Relaxed structures from a DFT study of an adlayer of atomic Nb on Si-terminated NbSi2(10-12)

They can include metastable forms and reference structures, such as a clean host or a free molecule. Learned potentials proposed many of the starting structures, and made any amorphous part.

A slab (Nb53Si60), relaxed in rev-vdW-DF2 with the first 45 atoms held:
113
Lattice="14.3393 0 0 -4.658 10.7008 0 0 0 25" pbc="T T F"
Si 10.837 1.617 6
Si 6.56 2.243 6.037
Si -0.275 5.184 6
Si 9.787 5.81 6.037
Si 2.952 8.751 6
Si -1.325 9.377 6.037
Si 13.782 0.504 6.487
Si 2.67 4.071 6.487
Si 5.897 7.638 6.487
Nb 8.364 0.541 6.881
Si 4.105 1.081 6.863
Nb 11.592 4.108 6.881
Si 7.332 4.648 6.863
Nb 0.479 7.674 6.881
Si 10.559 8.215 6.863
Nb 0.284 2.986 7.313
Nb 3.511 6.553 7.313
Nb 6.738 10.12 7.313
Nb 1.702 0.082 7.744
Nb 4.929 3.648 7.744
Nb 8.156 7.215 7.744
Si 9.119 3.031 7.763
Si -1.993 6.598 7.763
Si 1.234 10.165 7.763
Si 12.238 1.901 8.138
Si 1.126 5.468 8.138
Si 4.353 9.035 8.138
Si 6.803 2.023 8.588
Si 2.526 2.649 8.626
Si 10.03 5.59 8.588
Si 5.753 6.216 8.626
Si -1.082 9.157 8.588
Si 8.981 9.783 8.626
Si 9.748 0.911 9.076
Si -1.364 4.478 9.076
Si 1.863 8.045 9.076
Nb 4.331 0.947 9.47
Si 0.071 1.487 9.451
Nb 7.558 4.514 9.47
Si 3.298 5.054 9.451
Nb 10.785 8.081 9.47
Si 6.525 8.621 9.451
Nb 10.589 3.393 9.901
Nb -0.523 6.96 9.901
Nb 2.704 10.526 9.901
Nb 12.002 0.472 10.331
Nb 0.899 4.026 10.317
Si 5.083 3.419 10.38
Si 8.317 7.002 10.35
Nb 4.127 7.603 10.354
Si -2.787 10.563 10.382
Si 8.207 2.296 10.713
Si 11.394 5.871 10.731
Si 0.283 9.459 10.721
Si 1.768 6.542 11.149
Si 2.775 2.412 11.235
Si 12.828 3.006 11.171
Si 6.015 5.98 11.222
Si 9.233 9.558 11.237
Si 4.973 10.158 11.177
Si 8.999 4.839 11.626
Si 5.695 1.238 11.675
Si -2.224 8.394 11.706
Si -0.795 5.431 11.947
Nb 0.283 1.361 12.026
Si 10.357 1.898 12.026
Si 2.445 9.043 12.026
Nb 3.585 4.929 12.15
Nb 6.782 8.485 12.094
Nb 6.664 3.741 12.444
Nb 9.766 7.315 12.498
Nb 3.241 0.2 12.649
Nb 0.076 7.884 12.711
Nb 8.002 0.8 12.814
Si 12.14 0.263 12.942
Si 1.048 3.865 12.887
Nb 11.281 4.34 12.854
Si 4.359 7.467 12.953
Si 3.619 2.695 13.622
Si 7.037 6.345 13.557
Si -4.044 9.936 13.575
Si 1.802 6.417 13.7
Si 5.228 10.073 13.844
Si 13.086 2.811 14.023
Nb 5.658 1.266 14.343
Nb 8.941 4.815 14.275
Nb -2.118 8.386 14.401
Nb -0.667 5.467 14.477
Si 0.133 9.636 14.459
Nb 10.489 1.877 14.579
Si 7.789 2.631 14.644
Nb 2.641 8.971 14.562
Nb 1.301 1.793 14.674
Si 10.971 6.251 14.7
Nb 5.396 4.219 14.808
Nb 8.622 8.104 14.915
Nb 13.276 0.548 15.205
Nb 2.145 4.355 15.174
Nb 5.729 8.021 15.169
Nb 3.75 6.429 15.286
Nb 3.024 0.041 15.878
Nb 8.376 0.448 15.933
Nb 0.498 7.512 15.89
Nb 11.556 4.001 15.968
Nb 6.699 10.184 16.192
Nb 7.198 5.657 16.282
Nb 3.836 2.364 16.391
Nb -0.064 3.624 16.425
Nb 0.995 10.527 16.733
Nb 9.038 3.238 16.814
Nb -1.786 6.376 16.755
Nb 6.501 2.453 16.945
Nb 9.542 6.055 16.883

A slab (Nb53Si60), relaxed in rev-vdW-DF2 with the first 45 atoms held:
113
Lattice="14.3393 0 0 -4.658 10.7008 0 0 0 25" pbc="T T F"
Si 10.837 1.617 6
Si 6.56 2.243 6.037
Si -0.275 5.184 6
Si 9.787 5.81 6.037
Si 2.952 8.751 6
Si -1.325 9.377 6.037
Si 13.782 0.504 6.487
Si 2.67 4.071 6.487
Si 5.897 7.638 6.487
Nb 8.364 0.541 6.881
Si 4.105 1.081 6.863
Nb 11.592 4.108 6.881
Si 7.332 4.648 6.863
Nb 0.479 7.674 6.881
Si 10.559 8.215 6.863
Nb 0.284 2.986 7.313
Nb 3.511 6.553 7.313
Nb 6.738 10.12 7.313
Nb 1.702 0.082 7.744
Nb 4.929 3.648 7.744
Nb 8.156 7.215 7.744
Si 9.119 3.031 7.763
Si -1.993 6.598 7.763
Si 1.234 10.165 7.763
Si 12.238 1.901 8.138
Si 1.126 5.468 8.138
Si 4.353 9.035 8.138
Si 6.803 2.023 8.588
Si 2.526 2.649 8.626
Si 10.03 5.59 8.588
Si 5.753 6.216 8.626
Si -1.082 9.157 8.588
Si 8.981 9.783 8.626
Si 9.748 0.911 9.076
Si -1.364 4.478 9.076
Si 1.863 8.045 9.076
Nb 4.331 0.947 9.47
Si 0.071 1.487 9.451
Nb 7.558 4.514 9.47
Si 3.298 5.054 9.451
Nb 10.785 8.081 9.47
Si 6.525 8.621 9.451
Nb 10.589 3.393 9.901
Nb -0.523 6.96 9.901
Nb 2.704 10.526 9.901
Nb 12.016 0.476 10.34
Si 5.069 3.43 10.345
Nb 4.1 7.603 10.299
Nb 0.9 4.043 10.371
Si 8.315 6.976 10.382
Si -2.795 10.574 10.408
Si 8.199 2.303 10.733
Si 11.413 5.867 10.72
Si 0.302 9.449 10.694
Si 4.972 10.162 11.112
Si 2.766 2.411 11.247
Si 12.87 2.986 11.234
Si 6.007 5.992 11.165
Si 1.739 6.578 11.207
Si 9.225 9.53 11.172
Si 5.788 1.274 11.601
Si -2.156 8.4 11.602
Si 8.901 4.828 11.718
Si 10.352 1.9 12.018
Nb 6.719 8.475 11.993
Si 2.414 9.089 12.005
Si -0.789 5.501 12.068
Nb 0.329 1.305 12.221
Nb 3.577 4.958 12.153
Nb 3.435 0.213 12.521
Nb 6.549 3.739 12.466
Nb 9.817 7.263 12.515
Nb 8.098 0.748 12.841
Nb 11.215 4.384 12.807
Si 4.298 7.63 12.82
Nb 0.133 8.017 12.825
Si 12.102 0.253 12.956
Si 1.101 3.891 12.976
Si 3.965 2.776 13.459
Si 9.765 9.582 13.544
Si 6.439 6.284 13.627
Si 12.865 2.8 13.882
Si 1.84 6.459 13.867
Nb 5.846 1.12 14.19
Nb -2.222 8.294 14.179
Si 5.13 9.879 14.163
Nb 8.719 5.134 14.478
Nb 10.4 1.929 14.581
Si 7.823 2.683 14.575
Nb -0.662 5.403 14.613
Nb 2.525 9.05 14.578
Si 11.053 6.094 14.652
Nb 7.443 8.574 14.661
Nb 1.748 0.239 14.837
Si -0.281 9.834 14.757
Nb 5.654 4.187 15.084
Nb 2.601 4.393 15.102
Nb 4.136 6.678 15.144
Nb 13.288 0.577 15.219
Nb 0.654 2.749 15.253
Nb 9.815 8.032 15.79
Nb 3.818 1.664 15.852
Nb 0.458 7.617 15.913
Nb 8.258 0.511 16.026
Nb 11.465 3.978 15.971
Nb 7.06 6.369 16.235
Nb 4.984 8.64 16.544
Nb 6.346 10.698 16.483
Nb 8.869 3.603 16.655
Nb -2.088 6.923 16.767
Nb 1.127 10.266 16.825
Nb 6.286 2.314 16.876
Nb -1.786 9.427 16.872

A slab (Nb53Si60), relaxed in rev-vdW-DF2 with the first 45 atoms held:
113
Lattice="14.3393 0 0 -4.658 10.7008 0 0 0 25" pbc="T T F"
Si 10.837 1.617 6
Si 6.56 2.243 6.037
Si -0.275 5.184 6
Si 9.787 5.81 6.037
Si 2.952 8.751 6
Si -1.325 9.377 6.037
Si 13.782 0.504 6.487
Si 2.67 4.071 6.487
Si 5.897 7.638 6.487
Nb 8.364 0.541 6.881
Si 4.105 1.081 6.863
Nb 11.592 4.108 6.881
Si 7.332 4.648 6.863
Nb 0.479 7.674 6.881
Si 10.559 8.215 6.863
Nb 0.284 2.986 7.313
Nb 3.511 6.553 7.313
Nb 6.738 10.12 7.313
Nb 1.702 0.082 7.744
Nb 4.929 3.648 7.744
Nb 8.156 7.215 7.744
Si 9.119 3.031 7.763
Si -1.993 6.598 7.763
Si 1.234 10.165 7.763
Si 12.238 1.901 8.138
Si 1.126 5.468 8.138
Si 4.353 9.035 8.138
Si 6.803 2.023 8.588
Si 2.526 2.649 8.626
Si 10.03 5.59 8.588
Si 5.753 6.216 8.626
Si -1.082 9.157 8.588
Si 8.981 9.783 8.626
Si 9.748 0.911 9.076
Si -1.364 4.478 9.076
Si 1.863 8.045 9.076
Nb 4.331 0.947 9.47
Si 0.071 1.487 9.451
Nb 7.558 4.514 9.47
Si 3.298 5.054 9.451
Nb 10.785 8.081 9.47
Si 6.525 8.621 9.451
Nb 10.589 3.393 9.901
Nb -0.523 6.96 9.901
Nb 2.704 10.526 9.901
Nb 12.002 0.472 10.332
Nb 0.899 4.026 10.317
Si 8.316 7.002 10.349
Si 5.083 3.419 10.38
Nb 4.127 7.603 10.355
Si -2.787 10.563 10.382
Si 8.207 2.295 10.713
Si 11.394 5.871 10.731
Si 0.283 9.46 10.722
Si 1.767 6.543 11.148
Si 2.775 2.411 11.235
Si 12.828 3.006 11.17
Si 6.015 5.98 11.222
Si 9.234 9.558 11.236
Si 4.973 10.158 11.179
Si 9 4.838 11.627
Si 5.695 1.24 11.675
Si -2.225 8.394 11.707
Si -0.793 5.431 11.947
Nb 0.282 1.36 12.026
Si 10.356 1.901 12.028
Si 2.445 9.043 12.026
Nb 3.583 4.928 12.147
Nb 6.782 8.485 12.094
Nb 6.663 3.743 12.442
Nb 9.764 7.313 12.498
Nb 3.241 0.202 12.648
Nb 0.076 7.885 12.712
Nb 8.003 0.8 12.816
Si 12.137 0.268 12.94
Si 1.049 3.864 12.886
Nb 11.284 4.34 12.855
Si 4.356 7.461 12.955
Si 7.056 6.346 13.55
Si 3.618 2.698 13.622
Si -4.047 9.932 13.572
Si 1.802 6.416 13.695
Si 5.226 10.069 13.847
Si 13.087 2.807 14.026
Nb 5.657 1.271 14.343
Nb 8.949 4.811 14.276
Nb -2.116 8.391 14.405
Nb -0.667 5.466 14.477
Si 0.135 9.64 14.458
Nb 10.489 1.873 14.582
Si 7.787 2.635 14.643
Nb 2.642 8.976 14.561
Nb 1.301 1.79 14.675
Si 10.974 6.253 14.702
Nb 5.392 4.237 14.8
Nb 8.642 8.095 14.926
Nb 13.278 0.541 15.202
Nb 2.142 4.357 15.174
Nb 5.729 8.007 15.16
Nb 3.733 6.438 15.302
Nb 3.029 0.04 15.884
Nb 8.372 0.451 15.935
Nb 0.501 7.513 15.888
Nb 11.559 4.001 15.967
Nb 6.706 10.164 16.185
Nb 7.201 5.649 16.279
Nb 3.842 2.37 16.387
Nb -0.063 3.619 16.428
Nb 0.998 10.534 16.733
Nb 9.039 3.227 16.817
Nb -1.781 6.377 16.753
Nb 6.5 2.47 16.942
Nb 9.546 6.047 16.886
